Relaxed structures: Im-3m Li(110) on P6/mmm FeSn(10-10)

11 cells of Li(110) on 4 of FeSn(10-10), with [1-15] along [0001]; the film is strained by +4.0% and −2.9% in the plane and +0.7% along its normal. The learned potential PET-MAD placed the film on the substrate, for up to three pairs of terminations. DFT then relaxed up to 6 Å on each side of the interface, with the rest of the substrate held and the rest of the film rigid, and the same atoms of each slab alone.

The interface (Fe36Li55Sn36), relaxed in r2SCAN+rVV10:
127
Lattice="8.9601 0 0 0 10.5802 0 0 0 35.84" pbc="T T F"
Sn 2.24 0 6.587
Sn 6.72 0 6.587
Sn 2.24 5.29 6.587
Sn 6.72 5.29 6.587
Fe 0 1.323 7.351
Fe 4.48 1.323 7.351
Fe 0 3.968 7.351
Fe 4.48 3.968 7.351
Fe 0 6.613 7.351
Fe 4.48 6.613 7.351
Fe 0 9.258 7.351
Fe 4.48 9.258 7.351
Sn 2.24 2.645 8.114
Sn 6.72 2.645 8.114
Sn 2.24 7.935 8.114
Sn 6.72 7.935 8.114
Sn 0 0 9.642
Sn 4.48 0 9.642
Fe 0 2.645 9.642
Fe 4.48 2.645 9.642
Sn 0 5.29 9.642
Sn 4.48 5.29 9.642
Fe 0 7.935 9.642
Fe 4.48 7.935 9.642
Sn 2.24 2.645 11.169
Sn 6.72 2.645 11.169
Sn 2.24 7.935 11.169
Sn 6.72 7.935 11.169
Fe 0 1.323 11.932
Fe 4.48 1.323 11.932
Fe 0 3.968 11.932
Fe 4.48 3.968 11.932
Fe 0 6.613 11.932
Fe 4.48 6.613 11.932
Fe 0 9.258 11.932
Fe 4.48 9.258 11.932
Sn 2.24 0 12.696
Sn 6.72 0 12.696
Sn 2.24 5.29 12.696
Sn 6.72 5.29 12.696
Fe 0.001 -0.001 14.194
Fe 4.481 0.001 14.194
Sn 0.004 2.64 14.228
Sn 4.482 2.641 14.225
Fe 0.001 5.29 14.194
Fe 4.482 5.291 14.192
Sn 0.001 7.939 14.226
Sn 4.481 7.941 14.226
Sn 2.243 0 15.735
Sn 6.723 0 15.736
Sn 2.243 5.29 15.728
Sn 6.723 5.292 15.728
Fe 0.004 1.301 16.507
Fe 4.486 1.307 16.505
Fe 0.007 3.975 16.48
Fe 4.485 3.976 16.476
Fe 0.001 6.605 16.48
Fe 4.48 6.608 16.476
Fe 0.001 9.275 16.507
Fe 4.482 9.278 16.505
Sn 2.251 2.631 17.274
Sn 6.728 2.641 17.269
Sn 2.236 7.945 17.271
Sn 6.719 7.945 17.271
Fe 0.019 2.641 18.617
Fe 4.495 2.653 18.632
Fe 4.469 7.944 18.617
Fe 8.953 7.926 18.631
Sn 4.476 5.303 18.837
Sn 0.002 5.279 18.851
Sn 4.485 0.004 18.967
Sn 0.014 10.579 18.977
Li 2.26 3.948 19.727
Li 6.768 3.955 19.733
Li 2.213 6.623 19.729
Li 6.67 6.634 19.728
Li 2.262 1.394 19.833
Li 6.741 1.402 19.783
Li 2.253 9.181 19.815
Li 6.706 9.183 19.805
Li 4.546 4.106 21.229
Li 8.767 6.477 21.259
Li 4.563 1.431 21.395
Li 0.037 1.465 21.414
Li 0.197 4.03 21.414
Li 4.386 6.598 21.35
Li 8.942 9.112 21.353
Li 4.462 9.183 21.468
Li 6.827 0.038 22.316
Li 6.702 3.221 22.423
Li 1.985 7.38 22.404
Li 2.189 10.539 22.397
Li 2.53 3.035 22.459
Li 6.706 7.535 22.483
Li 3.693 0.658 24.595
Li 6.952 1.62 24.595
Li 1.25 2.582 24.595
Li 4.508 3.544 24.595
Li 7.766 4.506 24.595
Li 2.064 5.467 24.595
Li 5.322 6.429 24.595
Li 8.581 7.391 24.595
Li 2.879 8.353 24.595
Li 6.137 9.315 24.595
Li 0.435 10.277 24.595
Li 2.069 0.165 27.028
Li 5.327 1.127 27.028
Li 8.586 2.089 27.028
Li 2.884 3.05 27.028
Li 6.142 4.012 27.028
Li 0.44 4.974 27.028
Li 3.698 5.936 27.028
Li 6.957 6.898 27.028
Li 1.255 7.86 27.028
Li 4.513 8.821 27.028
Li 7.771 9.783 27.028
Li 3.695 0.659 29.406
Li 6.954 1.621 29.406
Li 1.252 2.582 29.406
Li 4.51 3.544 29.406
Li 7.768 4.506 29.406
Li 2.066 5.468 29.406
Li 5.324 6.43 29.406
Li 8.583 7.391 29.406
Li 2.881 8.353 29.406
Li 6.139 9.315 29.406
Li 0.437 10.277 29.406

The strained slab of Im-3m Li(110) alone (Li55), relaxed in r2SCAN+rVV10:
55
Lattice="8.9601 0 0 0 10.5802 0 0 0 23.04" pbc="T T F"
Li 3.69 0.791 6.701
Li 6.946 1.748 6.698
Li 1.243 2.724 6.714
Li 4.5 3.67 6.724
Li 7.753 4.648 6.736
Li 2.042 5.613 6.727
Li 5.304 6.566 6.695
Li 8.573 7.537 6.727
Li 2.875 8.497 6.75
Li 0.427 10.415 6.72
Li 6.128 9.445 6.762
Li 2.107 0.095 9.107
Li 5.367 1.037 9.097
Li 8.616 2.009 9.099
Li 2.911 2.983 9.107
Li 6.18 3.925 9.116
Li 0.479 4.894 9.111
Li 3.753 5.858 9.098
Li 6.99 6.811 9.089
Li 1.297 7.769 9.118
Li 4.555 8.728 9.132
Li 7.828 9.699 9.112
Li 3.709 0.664 11.533
Li 6.968 1.626 11.533
Li 1.266 2.588 11.533
Li 4.524 3.55 11.533
Li 7.782 4.511 11.533
Li 2.08 5.473 11.533
Li 5.338 6.435 11.533
Li 8.597 7.397 11.533
Li 2.895 8.359 11.533
Li 6.153 9.321 11.533
Li 0.451 10.282 11.533
Li 2.085 0.171 13.966
Li 5.343 1.133 13.966
Li 8.602 2.094 13.966
Li 2.9 3.056 13.966
Li 6.158 4.018 13.966
Li 0.456 4.98 13.966
Li 3.714 5.942 13.966
Li 6.972 6.904 13.966
Li 1.27 7.865 13.966
Li 4.529 8.827 13.966
Li 7.787 9.789 13.966
Li 3.711 0.664 16.345
Li 6.969 1.626 16.345
Li 1.268 2.588 16.345
Li 4.526 3.55 16.345
Li 7.784 4.512 16.345
Li 2.082 5.474 16.345
Li 5.34 6.436 16.345
Li 8.598 7.397 16.345
Li 2.897 8.359 16.345
Li 6.155 9.321 16.345
Li 0.453 10.283 16.345

The interface (Fe36Li55Sn36), relaxed in r2SCAN+rVV10:
127
Lattice="8.9601 0 0 0 10.5802 0 0 0 38.4" pbc="T T F"
Fe 0 0 7.383
Fe 4.48 0 7.383
Sn 0 2.645 7.383
Sn 4.48 2.645 7.383
Fe 0 5.29 7.383
Fe 4.48 5.29 7.383
Sn 0 7.935 7.383
Sn 4.48 7.935 7.383
Sn 2.24 0 8.91
Sn 6.72 0 8.91
Sn 2.24 5.29 8.91
Sn 6.72 5.29 8.91
Fe 0 1.323 9.674
Fe 4.48 1.323 9.674
Fe 0 3.968 9.674
Fe 4.48 3.968 9.674
Fe 0 6.613 9.674
Fe 4.48 6.613 9.674
Fe 0 9.258 9.674
Fe 4.48 9.258 9.674
Sn 2.24 2.645 10.437
Sn 6.72 2.645 10.437
Sn 2.24 7.935 10.437
Sn 6.72 7.935 10.437
Sn 0 0 11.964
Sn 4.48 0 11.964
Fe 0 2.645 11.964
Fe 4.48 2.645 11.964
Sn 0 5.29 11.964
Sn 4.48 5.29 11.964
Fe 0 7.935 11.964
Fe 4.48 7.935 11.964
Sn 2.24 2.645 13.492
Sn 6.72 2.645 13.492
Sn 2.24 7.935 13.492
Sn 6.72 7.935 13.492
Fe 0 1.323 14.255
Fe 4.48 1.323 14.255
Fe 0 3.968 14.255
Fe 4.48 3.968 14.255
Fe 0 6.613 14.255
Fe 4.48 6.613 14.255
Fe 0 9.258 14.255
Fe 4.48 9.258 14.255
Sn 2.24 0.002 15.011
Sn 2.24 5.288 15.011
Sn 6.72 5.292 15.029
Sn 6.72 10.579 15.029
Fe 8.952 0.005 16.529
Fe 4.487 5.284 16.529
Fe 8.95 5.291 16.529
Sn -0.001 7.942 16.541
Sn 4.48 7.927 16.541
Fe 4.49 10.578 16.528
Sn 4.505 2.645 16.553
Sn 8.935 2.644 16.553
Sn 2.247 0.011 18.07
Sn 2.232 5.278 18.071
Sn 6.713 0.017 18.16
Sn 6.726 5.27 18.16
Fe 0.001 1.282 18.805
Fe 4.476 1.282 18.804
Fe 0.002 4.006 18.804
Fe 4.476 4.006 18.804
Fe 0.01 6.586 18.776
Fe 4.463 6.553 18.779
Fe 0.015 9.315 18.779
Fe 4.468 9.283 18.774
Sn 2.238 2.645 19.702
Sn 2.239 7.936 19.671
Sn 6.718 7.934 19.756
Sn 6.719 2.643 19.898
Li 1.799 0.047 20.878
Li 2.678 5.244 20.88
Li 7.58 0.014 20.981
Li 5.855 5.263 20.978
Li 8.695 5.399 21.199
Li 4.742 10.461 21.198
Li 0.084 2.563 21.288
Li 4.391 2.718 21.285
Li 4.277 7.671 21.323
Li 0.202 8.196 21.326
Li 6.723 7.897 22.424
Li 6.709 2.631 23.237
Li 1.768 6.554 23.598
Li 2.686 9.301 23.588
Li 0.173 0.605 23.695
Li 3.332 1.617 23.749
Li 4.29 4.675 23.692
Li 1.141 3.656 23.752
Li 7.516 5.497 23.891
Li 5.913 10.328 23.885
Li 4.912 7.407 24.181
Li 8.507 8.447 24.184
Li 7.464 0.45 26.284
Li 1.762 1.411 26.284
Li 5.02 2.373 26.284
Li 8.279 3.335 26.284
Li 2.577 4.297 26.284
Li 5.835 5.259 26.284
Li 0.133 6.221 26.284
Li 3.391 7.182 26.284
Li 6.649 8.144 26.284
Li 0.948 9.106 26.284
Li 4.206 10.068 26.284
Li 0.138 0.918 28.717
Li 3.396 1.88 28.717
Li 6.654 2.842 28.717
Li 0.953 3.804 28.717
Li 4.211 4.765 28.717
Li 7.469 5.727 28.717
Li 1.767 6.689 28.717
Li 5.025 7.651 28.717
Li 8.284 8.613 28.717
Li 2.582 9.575 28.717
Li 5.84 10.536 28.717
Li 7.466 0.45 31.095
Li 1.764 1.412 31.095
Li 5.022 2.374 31.095
Li 8.28 3.335 31.095
Li 2.579 4.297 31.095
Li 5.837 5.259 31.095
Li 0.135 6.221 31.095
Li 3.393 7.183 31.095
Li 6.651 8.145 31.095
Li 0.949 9.106 31.095
Li 4.208 10.068 31.095
